Relaxed crystal structures

ZnVP2O7 (P21/c), relaxed in r2SCAN+U:
{"group": "P2_1/c", "cell": {"a": 7.031, "b": 8.447, "c": 9.036, "beta": 112.99}, "sites": [["Zn", "4e", 0.195, 0.0563, 0.3123], ["V", "4e", 0.2654, 0.0747, 0.8938], ["P", "4e", 0.0312, 0.7199, 0.9679], ["P", "4e", 0.4359, 0.7305, 0.2534], ["O", "4e", 0.0176, 0.0896, 0.6583], ["O", "4e", 0.0506, 0.6171, 0.402], ["O", "4e", 0.1227, 0.2245, 0.4508], ["O", "4e", 0.2486, 0.6661, 0.0967], ["O", "4e", 0.3834, 0.2372, 0.3009], ["O", "4e", 0.3798, 0.612, 0.8012], ["O", "4e", 0.472, 0.6009, 0.3784]]}

LiVP2O7 (P21), relaxed in r2SCAN+U:
{"group": "P2_1", "cell": {"a": 4.818, "b": 8.159, "c": 6.988, "beta": 108.86}, "sites": [["Li", "2a", 0.8264, 0.385, 0.8311], ["V", "2a", 0.2143, 0.244, 0.2275], ["P", "2a", 0.7874, 0.4583, 0.4148], ["P", "2a", 0.4025, 0.5647, 0.0242], ["O", "2a", 0.6009, 0.3065, 0.4113], ["O", "2a", 0.0512, 0.4195, 0.3507], ["O", "2a", 0.8662, 0.5436, 0.6173], ["O", "2a", 0.5944, 0.5913, 0.256], ["O", "2a", 0.2474, 0.401, 0.0071], ["O", "2a", 0.3899, 0.0668, 0.1001], ["O", "2a", 0.8114, 0.208, 0.0191]]}

CsVP2O7 (P21/c), relaxed in r2SCAN+U:
{"group": "P2_1/c", "cell": {"a": 7.735, "b": 10.044, "c": 8.361, "beta": 104.84}, "sites": [["Cs", "4e", 0.1947, 0.298, 0.0404], ["V", "4e", 0.2409, 0.6012, 0.7588], ["P", "4e", 0.428, 0.6273, 0.1832], ["P", "4e", 0.1344, 0.595, 0.3336], ["O", "4e", 0.0985, 0.7385, 0.2716], ["O", "4e", 0.3223, 0.6005, 0.0074], ["O", "4e", 0.6139, 0.5661, 0.2279], ["O", "4e", 0.1572, 0.5848, 0.5176], ["O", "4e", 0.992, 0.5041, 0.2326], ["O", "4e", 0.3216, 0.5498, 0.2997], ["O", "4e", 0.4401, 0.7729, 0.2329]]}

Cd2VO3(PO4) (Cm), relaxed in r2SCAN+U:
{"group": "Cm", "cell": {"a": 6.97, "b": 8.95, "c": 4.788, "beta": 102.44}, "sites": [["Cd", "4b", 0, 0.1944, 0], ["V", "2a", 0.2913, 0, 0.5865], ["P", "2a", 0.7305, 0, 0.4068], ["O", "2a", 0.1332, 0, 0.2672], ["O", "2a", 0.5303, 0, 0.5081], ["O", "2a", 0.8917, 0, 0.6799], ["O", "4b", 0.2354, 0.3579, 0.2288], ["O", "4b", 0.2667, 0.1554, 0.7761]]}

Cd2P2O7 (C2/m), relaxed in r2SCAN+U:
{"group": "C2/m", "cell": {"a": 6.825, "b": 8.91, "c": 4.607, "beta": 101.43}, "sites": [["Cd", "4g", 0, 0.3067, 0], ["P", "4i", 0.2137, 0, 0.4121], ["O", "2c", 0, 0, 0.5], ["O", "4i", 0.3642, 0, 0.703], ["O", "8j", 0.2258, 0.1426, 0.2333]]}

Li2VIO7 (P-1), relaxed in r2SCAN+U:
{"group": "P-1", "cell": {"a": 10.576, "b": 4.918, "c": 7.668, "alpha": 89.12, "beta": 39.93, "gamma": 76.82}, "sites": [["I", "2i", 0.1564, 0.4149, -0.0134], ["V", "2i", 0.3227, 0.8314, 0.0042], ["Li", "2i", 0.7043, 0.1106, 0.4839], ["Li", "2i", 0.8052, 0.6147, 0.6122], ["O", "2i", 0.8722, 0.409, 0.2174], ["O", "2i", 0.0195, 0.7626, 0.2337], ["O", "2i", 0.7202, 0.9476, 0.2226], ["O", "2i", 0.1404, 0.2318, 0.2193], ["O", "2i", 0.5964, 0.5164, 0.2238], ["O", "2i", 0.2849, 0.72, 0.2385], ["O", "2i", 0.4448, 0.1362, 0.2359]]}

Li2VIO7 (P-1), relaxed in r2SCAN+U:
{"group": "P-1", "cell": {"a": 10.446, "b": 4.973, "c": 7.785, "alpha": 79.88, "beta": 38.83, "gamma": 77.8}, "sites": [["V", "2i", 0.1573, 0.4235, 0.9603], ["I", "2i", 0.2936, 0.8456, 0.0159], ["Li", "2i", 0.6365, 0.2861, 0.6196], ["Li", "2i", 0.8003, 0.714, 0.6132], ["O", "2i", 0.8693, 0.4044, 0.228], ["O", "2i", 0.0477, 0.7144, 0.2052], ["O", "2i", 0.7327, 0.8999, 0.1909], ["O", "2i", 0.1505, 0.1681, 0.2151], ["O", "2i", 0.6074, 0.4498, 0.2156], ["O", "2i", 0.2884, 0.6423, 0.2357], ["O", "2i", 0.4467, 0.0706, 0.2432]]}

Li2VIO7 (P1), relaxed in r2SCAN+U:
{"group": "P1", "cell": {"a": 10.475, "b": 4.977, "c": 7.709, "alpha": 79.4, "beta": 39.52, "gamma": 77.22}, "sites": [["I", "1a", 0.15, 0.43, 0], ["V", "1a", 0.3248, 0.8526, -0.0021], ["V", "1a", 0.8428, 0.5981, 0.032], ["I", "1a", 0.7043, 0.1747, 0.9853], ["Li", "1a", 0.6334, 0.2965, 0.6148], ["Li", "1a", 0.3572, 0.7346, 0.4038], ["Li", "1a", 0.8073, 0.7279, 0.6054], ["Li", "1a", 0.2032, 0.3122, 0.3903], ["O", "1a", 0.869, 0.3929, 0.2268], ["O", "1a", 0.1199, 0.6274, 0.7908], ["O", "1a", 0.0389, 0.7215, 0.2146], ["O", "1a", 0.266, 0.1241, 0.8032], ["O", "1a", 0.1563, 0.1861, 0.2148], ["O", "1a", 0.3953, 0.5632, 0.7828], ["O", "1a", 0.2913, 0.6771, 0.2323], ["O", "1a", 0.5565, 0.9343, 0.7596], ["O", "1a", 0.9482, 0.3072, 0.793], ["O", "1a", 0.7274, 0.9149, 0.1956], ["O", "1a", 0.8529, 0.8484, 0.7833], ["O", "1a", 0.6088, 0.4682, 0.2137], ["O", "1a", 0.7095, 0.3746, 0.7614], ["O", "1a", 0.4518, 0.0872, 0.2323]]}

Li2VIO7 (P-1), relaxed in r2SCAN+U:
{"group": "P-1", "cell": {"a": 11.235, "b": 4.986, "c": 5.333, "alpha": 94.99, "beta": 67.89, "gamma": 74.97}, "sites": [["I", "2i", 0.1354, 0.4524, 0.0243], ["V", "2i", 0.3145, 0.8593, 0.9777], ["Li", "2i", 0.8815, 0.0719, 0.4272], ["Li", "2i", 0.3486, 0.3782, 0.3808], ["O", "2i", 0.9577, 0.3883, 0.2034], ["O", "2i", 0.0701, 0.7894, 0.2626], ["O", "2i", 0.7994, 0.901, 0.2065], ["O", "2i", 0.222, 0.2475, 0.2201], ["O", "2i", 0.7168, 0.4501, 0.2098], ["O", "2i", 0.3213, 0.7286, 0.247], ["O", "2i", 0.5346, 0.1581, 0.2251]]}

Na2VIO7 (P-1), relaxed in r2SCAN+U:
{"group": "P-1", "cell": {"a": 11.925, "b": 4.935, "c": 9.606, "alpha": 85.01, "beta": 33.52, "gamma": 76.65}, "sites": [["I", "2i", 0.1219, 0.4359, 1.016], ["V", "2i", 0.2758, 0.8493, 0.0202], ["Na", "2i", 0.652, 0.0976, 0.4773], ["Na", "2i", 0.8188, 0.7366, 0.6249], ["O", "2i", 0.8626, 0.3985, 0.1946], ["O", "2i", -0.025, 0.7745, 0.229], ["O", "2i", 0.7171, 0.9107, 0.1972], ["O", "2i", 0.083, 0.2349, 0.2244], ["O", "2i", 0.6324, 0.473, 0.1855], ["O", "2i", 0.1941, 0.7207, 0.2499], ["O", "2i", 0.4934, 0.1115, 0.1792]]}

Li2VIO7 (P1), relaxed in r2SCAN+U:
{"group": "P1", "cell": {"a": 5.178, "b": 4.724, "c": 6.087, "alpha": 85.57, "beta": 121.78, "gamma": 89.57}, "sites": [["I", "1a", 0, 0, 0], ["V", "1a", 0.5456, 0.5221, 0.0706], ["Li", "1a", 0.9779, 0.9708, 0.4909], ["Li", "1a", 0.5537, 0.5462, 0.5476], ["O", "1a", 0.2787, 0.2994, 0.1054], ["O", "1a", 0.7128, 0.6911, 0.8925], ["O", "1a", 0.2237, 0.8069, 0.8808], ["O", "1a", 0.762, 0.1832, 0.1077], ["O", "1a", 0.2158, 0.8327, 0.3291], ["O", "1a", 0.7774, 0.1676, 0.6706], ["O", "1a", 0.7397, 0.6361, 0.3506]]}

Na2VIO7 (P-1), relaxed in r2SCAN+U:
{"group": "P-1", "cell": {"a": 11.01, "b": 5.004, "c": 8.171, "alpha": 91.43, "beta": 40.08, "gamma": 78.57}, "sites": [["V", "2i", 0.1597, 0.4202, 0.9458], ["I", "2i", 0.2721, 0.871, 0.021], ["Na", "2i", 0.6987, 0.1604, 0.5059], ["Na", "2i", 0.8112, 0.6224, 0.5934], ["O", "2i", 0.8728, 0.4708, 0.2207], ["O", "2i", 0.0373, 0.7908, 0.1937], ["O", "2i", 0.7386, 0.9506, 0.1942], ["O", "2i", 0.1286, 0.2564, 0.2058], ["O", "2i", 0.6227, 0.4984, 0.2102], ["O", "2i", 0.2584, 0.7589, 0.2396], ["O", "2i", 0.4779, 0.1193, 0.2263]]}

Na2VIO7 (Pmna), relaxed in r2SCAN+U:
{"group": "Pmna", "cell": {"a": 12.345, "b": 4.981, "c": 10.855}, "sites": [["Na", "4g", 0.25, 0.3675, 0.25], ["Na", "4h", 0, 0.0434, 0.2458], ["V", "4e", 0.2741, 0, 0], ["I", "4f", 0.1241, 0.5, 0], ["O", "4h", 0, 0.3529, 0.9058], ["O", "8i", 0.1296, 0.2115, 0.1036], ["O", "8i", 0.1463, 0.1168, 0.3926], ["O", "8i", 0.2236, 0.3087, 0.9037]]}

Li2VIO7 (P-1), relaxed in r2SCAN+U:
{"group": "P-1", "cell": {"a": 7.598, "b": 7.581, "c": 5.639, "alpha": 114.04, "beta": 120.85, "gamma": 59.35}, "sites": [["V", "2i", 0.59, 0.2253, 0.0114], ["I", "2i", 0.8614, 0.4158, 0.0184], ["Li", "2i", 0.1255, 0.084, 0.484], ["Li", "2i", 0.3958, 0.2409, 0.4321], ["O", "2i", 0.0993, 0.2473, 0.2503], ["O", "2i", 0.3889, 0.3836, 0.201], ["O", "2i", 0.685, 0.511, 0.2164], ["O", "2i", 0.9911, 0.6388, 0.218], ["O", "2i", 0.2645, 0.7848, 0.2094], ["O", "2i", 0.529, 0.9313, 0.2509], ["O", "2i", 0.8002, 0.0956, 0.2554]]}

Li2VIO7 (P-1), relaxed in r2SCAN+U:
{"group": "P-1", "cell": {"a": 7.571, "b": 7.72, "c": 5.626, "alpha": 62.52, "beta": 62.35, "gamma": 58.35}, "sites": [["V", "2i", 0.5947, 0.2244, -0.022], ["I", "2i", 0.8494, 0.4105, 0.0236], ["Li", "2i", -0.1458, 0.9234, 0.5054], ["Li", "2i", 0.5953, 0.7652, 0.4474], ["O", "2i", 0.9604, 0.166, 0.268], ["O", "2i", 0.286, 0.3137, 0.2052], ["O", "2i", 0.56, 0.455, 0.2264], ["O", "2i", 0.8716, 0.5695, 0.2092], ["O", "2i", 0.1474, 0.7133, 0.1967], ["O", "2i", 0.3894, 0.8738, 0.2327], ["O", "2i", 0.6601, 1.0302, 0.2599]]}

Na2VIO7 (P-1), relaxed in r2SCAN+U:
{"group": "P-1", "cell": {"a": 7.728, "b": 8.183, "c": 6.18, "alpha": 61.76, "beta": 62.33, "gamma": 58.96}, "sites": [["V", "2i", 0.5924, 0.2341, 0.9801], ["I", "2i", 0.8413, 0.4235, 0.0253], ["Na", "2i", 0.9015, 0.8883, 0.4647], ["Na", "2i", 0.5878, 0.7567, 0.4456], ["O", "2i", 0.9457, 0.1892, 0.2471], ["O", "2i", 0.2882, 0.3148, 0.1821], ["O", "2i", 0.5597, 0.4705, 0.2172], ["O", "2i", 0.8851, 0.5593, 0.1948], ["O", "2i", 0.1644, 0.6886, 0.1745], ["O", "2i", 0.3654, 0.8725, 0.2105], ["O", "2i", 0.6485, 0.0569, 0.2458]]}

LiVSb2O7 (P-1), relaxed in r2SCAN+U:
{"group": "P-1", "cell": {"a": 10.554, "b": 5.129, "c": 4.785, "alpha": 90.02, "beta": 91.86, "gamma": 74.88}, "sites": [["Sb", "2i", 0.148, 0.4416, -0.0196], ["Sb", "2i", 0.3206, 0.8447, -0.0144], ["V", "2i", 0.4226, 0.2916, 0.496], ["Li", "2i", 0.1179, 0.0525, 0.4158], ["O", "2i", 0.0127, 0.3628, 0.2273], ["O", "2i", 0.1768, 0.7457, 0.1934], ["O", "2i", 0.826, 0.8953, 0.2281], ["O", "2i", 0.2874, 0.1835, 0.2292], ["O", "2i", 0.7113, 0.4645, 0.2489], ["O", "2i", 0.4432, 0.6184, 0.2605], ["O", "2i", 0.5572, 0.0586, 0.2691]]}

VSb2O6(OH) (P-1), relaxed in r2SCAN+U:
{"group": "P-1", "cell": {"a": 10.493, "b": 5.177, "c": 4.632, "alpha": 89.9, "beta": 86.51, "gamma": 76.59}, "sites": [["Sb", "2i", 0.1436, 0.4001, 1.0289], ["Sb", "2i", 0.3179, 0.8395, 1.025], ["V", "2i", 0.4216, 0.2854, 0.5119], ["H", "2i", 0.1231, 0.7503, 0.4593], ["O", "2i", -0.0227, 0.3836, 0.2368], ["O", "2i", 0.1637, 0.7173, 0.2622], ["O", "2i", 0.8244, 0.9351, 0.1786], ["O", "2i", 0.2843, 0.1771, 0.2708], ["O", "2i", 0.7082, 0.4801, 0.1934], ["O", "2i", 0.4369, 0.619, 0.2796], ["O", "2i", 0.5549, 0.061, 0.2535]]}

K2VIO7 (P-1), relaxed in r2SCAN+U:
{"group": "P-1", "cell": {"a": 12.589, "b": 5.03, "c": 10.165, "alpha": 87.65, "beta": 35.13, "gamma": 78.94}, "sites": [["I", "2i", 0.1033, 0.4521, 0.0318], ["V", "2i", 0.234, 0.8879, 0.0533], ["K", "2i", 0.6314, 0.1296, 0.4997], ["K", "2i", 0.2096, 0.2712, 0.3453], ["O", "2i", 0.872, 0.4073, 0.1767], ["O", "2i", 0.9678, 0.7865, 0.2267], ["O", "2i", 0.7484, 0.8899, 0.1605], ["O", "2i", 0.058, 0.2666, 0.2343], ["O", "2i", 0.678, 0.4417, 0.1375], ["O", "2i", 0.1594, 0.78, 0.2676], ["O", "2i", 0.5559, 0.0726, 0.1199]]}

Cd2VO3(PO4) (Cm), relaxed in B3LYP:
{"group": "Cm", "cell": {"a": 7.072, "b": 9.073, "c": 4.832, "beta": 103.16}, "sites": [["Cd", "4b", 0, 0.1923, 0], ["V", "2a", 0.2959, 0, 0.5869], ["P", "2a", 0.7266, 0, 0.4036], ["O", "2a", 0.1325, 0, 0.2737], ["O", "2a", 0.5275, 0, 0.4986], ["O", "2a", 0.8853, 0, 0.6786], ["O", "4b", 0.232, 0.3598, 0.2274], ["O", "4b", 0.2731, 0.1518, 0.7767]]}

Cd2VO3(PO4) (P21/m), relaxed in r2SCAN+U:
{"group": "P2_1/m", "cell": {"a": 4.781, "b": 8.94, "c": 6.992, "beta": 102.84}, "sites": [["Cd", "4f", 0.0268, 0.0552, 0.2546], ["V", "2e", 0.4253, 0.25, 0.9575], ["P", "2e", 0.607, 0.25, 0.5199], ["O", "2e", 0.3276, 0.25, 0.3624], ["O", "2e", 0.5189, 0.25, 0.7226], ["O", "2e", 0.7398, 0.25, 0.1224], ["O", "4f", 0.2181, 0.6077, 0.4901], ["O", "4f", 0.2308, 0.0951, 0.9772]]}

Cd2VO3(PO4) (P21), relaxed in r2SCAN+U:
{"group": "P2_1", "cell": {"a": 4.993, "b": 8.837, "c": 7.633, "beta": 115.82}, "sites": [["Cd", "2a", 0.6679, 0.385, 0.7497], ["Cd", "2a", 0.2507, 0.2741, 0.2296], ["V", "2a", 0.8871, 0.4755, 0.4555], ["P", "2a", 0.4004, 0.5771, 0.0207], ["O", "2a", 0.7243, 0.3106, 0.4656], ["O", "2a", 0.2304, 0.432, 0.4766], ["O", "2a", 0.8849, 0.5815, 0.6364], ["O", "2a", 0.665, 0.5743, 0.2316], ["O", "2a", 0.21, 0.436, -0.0045], ["O", "2a", 0.4581, 0.0827, 0.1206], ["O", "2a", 0.7707, 0.2243, -0.0123]]}
